Relaxed point defects in MgIn2SnAs4 (I-42m)

Each is one defect in a periodic cell, named by the atoms that it adds and removes. Nearby atoms may have rearranged, and its site needn't be the most stable one. Unless it was free, the lattice is the bulk crystal's, which may come from another functional.

One interstitial C atom (As24CIn12Mg6Sn6, charge -1, atomic moments summing to 0.5 μB), loosely relaxed in r2SCAN+rVV10:
49
Lattice="3.0373 -9.112 -6.0099 3.0373 9.112 -6.0099 9.112 -3.0373 6.0099" pbc="T T T"
Mg 6.041 -0.037 -11.954
In 6.139 -2.993 -8.978
In 9.095 -0.027 -8.969
In 5.984 3.062 -8.955
As 4.606 -4.564 -7.502
As 7.619 -1.523 -7.378
As 4.39 1.74 -7.297
Mg 9.114 -3.178 -6.065
Mg 3.112 -2.985 -6.104
Sn 12.159 -0.025 -6.014
Sn 5.996 0.05 -6.045
Sn 6.105 6.057 -5.974
Sn 6.026 -6.092 -5.932
Mg 9.057 3.038 -5.945
Mg 2.887 3.24 -5.625
As 10.631 -1.646 -4.66
As 7.577 -4.557 -4.485
As 4.541 -1.518 -4.508
As 7.528 1.52 -4.52
As 4.492 -7.616 -4.447
As 4.686 4.58 -4.382
As 13.668 -4.429 -4.315
In 9.115 -0.074 -3.212
In 6.085 -2.99 -2.973
In 9.094 6.061 -2.961
In 9.036 -6.059 -2.887
In 12.115 -2.874 -2.878
In 3.016 -0.067 -2.918
In 6.115 2.978 -2.873
As 11.115 1.062 -1.993
As 4.571 -4.555 -1.474
As 7.619 -1.424 -1.484
As 10.644 -10.667 -1.447
As 7.531 -7.602 -1.39
As 10.603 -4.501 -1.444
As 1.467 -1.576 -1.416
As 4.522 1.486 -1.389
As 7.694 4.461 -1.405
C 10.56 1.602 -0.269
Sn 9.087 -2.983 0.015
Mg 6.12 0.042 0.062
Sn 9.173 3.055 0.268
As 10.76 -7.59 1.325
As 7.565 -4.523 1.465
As 4.585 -1.497 1.504
As 10.604 -1.582 1.595
As 7.521 1.555 1.631
In 9.22 -6.052 2.817
In 9.091 -0.001 3.044

One interstitial C atom (As24CIn12Mg6Sn6, charge +1, atomic moments summing to 0.5 μB), loosely relaxed in r2SCAN+rVV10:
49
Lattice="3.0373 -9.112 -6.0099 3.0373 9.112 -6.0099 9.112 -3.0373 6.0099" pbc="T T T"
Mg 6.037 -0.01 -11.92
In 6.135 -3.025 -8.914
In 9.095 -0.022 -8.95
In 6.045 3.019 -8.912
As 4.584 -4.568 -7.454
As 7.59 -1.484 -7.367
As 4.414 1.668 -7.331
Mg 3.112 -2.977 -6.064
Mg 9.101 -3.131 -6.042
Sn 5.993 0.053 -5.979
Mg 9.123 3.032 -5.958
Sn 6.031 -6.08 -5.912
Sn 6.109 6.058 -5.935
As 10.661 -1.626 -4.599
As 7.573 -4.534 -4.481
As 4.521 -1.495 -4.47
As 7.545 1.566 -4.51
As 4.517 -7.617 -4.434
As 13.696 -4.527 -4.368
As 4.61 4.572 -4.411
In 8.881 -0.268 -3.263
In 6.035 -3.037 -2.963
In 9.073 -6.041 -2.942
In 12.154 -2.984 -2.895
In 3.039 0.025 -2.919
In 6.071 3.01 -2.878
In 9.108 6.069 -2.914
As 11.131 1.067 -2.222
As 10.626 -10.657 -1.385
As 7.564 -7.577 -1.433
As 4.563 -4.57 -1.417
As 10.61 -4.529 -1.434
As 1.53 -1.495 -1.359
As 7.54 -1.491 -1.413
As 4.535 1.515 -1.363
As 7.675 4.47 -1.394
C 10.523 1.622 -0.639
Sn 9.103 -9.088 0.007
Sn 9.114 -2.994 0.025
Mg 6.062 0.03 0.098
Sn 9.142 3.017 0.23
Mg 11.986 0.181 0.256
As 10.778 -7.616 1.396
As 7.575 -4.518 1.498
As 4.574 -1.52 1.56
As 10.59 -1.522 1.583
As 7.555 1.504 1.615
In 9.441 -5.827 2.745
In 9.082 -0.017 3.111

One interstitial C atom (As24CIn12Mg6Sn6, charge +3, atomic moments summing to 0.5 μB), relaxed in r2SCAN+rVV10:
49
Lattice="3.0373 -9.112 -6.0099 3.0373 9.112 -6.0099 9.112 -3.0373 6.0099" pbc="T T T"
In 6.473 -2.962 -9.005
In 6.086 3.043 -8.971
As 4.34 -4.3 -7.988
As 7.675 -1.379 -7.385
As 4.505 1.602 -7.441
Sn 6.025 -6.112 -5.961
Mg 9.083 -3.055 -5.983
Sn 6.004 0.049 -5.99
Sn 12.166 -0.018 -5.957
Mg 3.114 8.955 -5.878
As 4.598 4.556 -4.652
As 10.608 -1.544 -4.554
As 7.605 1.528 -4.585
As 4.521 -7.653 -4.453
As 7.613 -4.591 -4.538
As 4.585 -1.581 -4.54
As 13.334 -4.919 -4.344
C 12.618 -6.526 -3.505
In 9.082 -0.014 -3.075
In 6.021 2.979 -3.112
In 6.165 -9.08 -2.99
In 6.14 -3.033 -2.988
In 3.08 -0.077 -2.978
In 9.118 -5.984 -2.915
In 12.053 -2.926 -2.892
As 7.409 4.653 -1.655
As 10.644 1.519 -1.624
As 7.685 -7.602 -1.467
As 4.633 -4.573 -1.499
As 1.532 -1.56 -1.455
As 7.607 -1.448 -1.459
As 4.542 1.549 -1.479
As 10.596 -4.472 -1.4
As 10.538 -10.886 -1.27
Sn 9.007 3.102 -0.423
Sn 3.149 -3.032 -0.053
Mg 6.115 -6.09 -0.033
Mg 12.126 -6.026 -0.03
Mg 6.042 0.014 -0.047
Mg 12.025 0.081 0.014
Sn 9.065 -2.983 0.052
As 10.719 -7.619 1.44
As 7.609 -4.587 1.465
As 10.687 -1.557 1.513
As 4.608 -1.471 1.473
As 8.04 1.74 1.7
In 9.196 -6.076 2.929
In 6.077 -3.067 2.927
In 9.09 -0.428 3.209
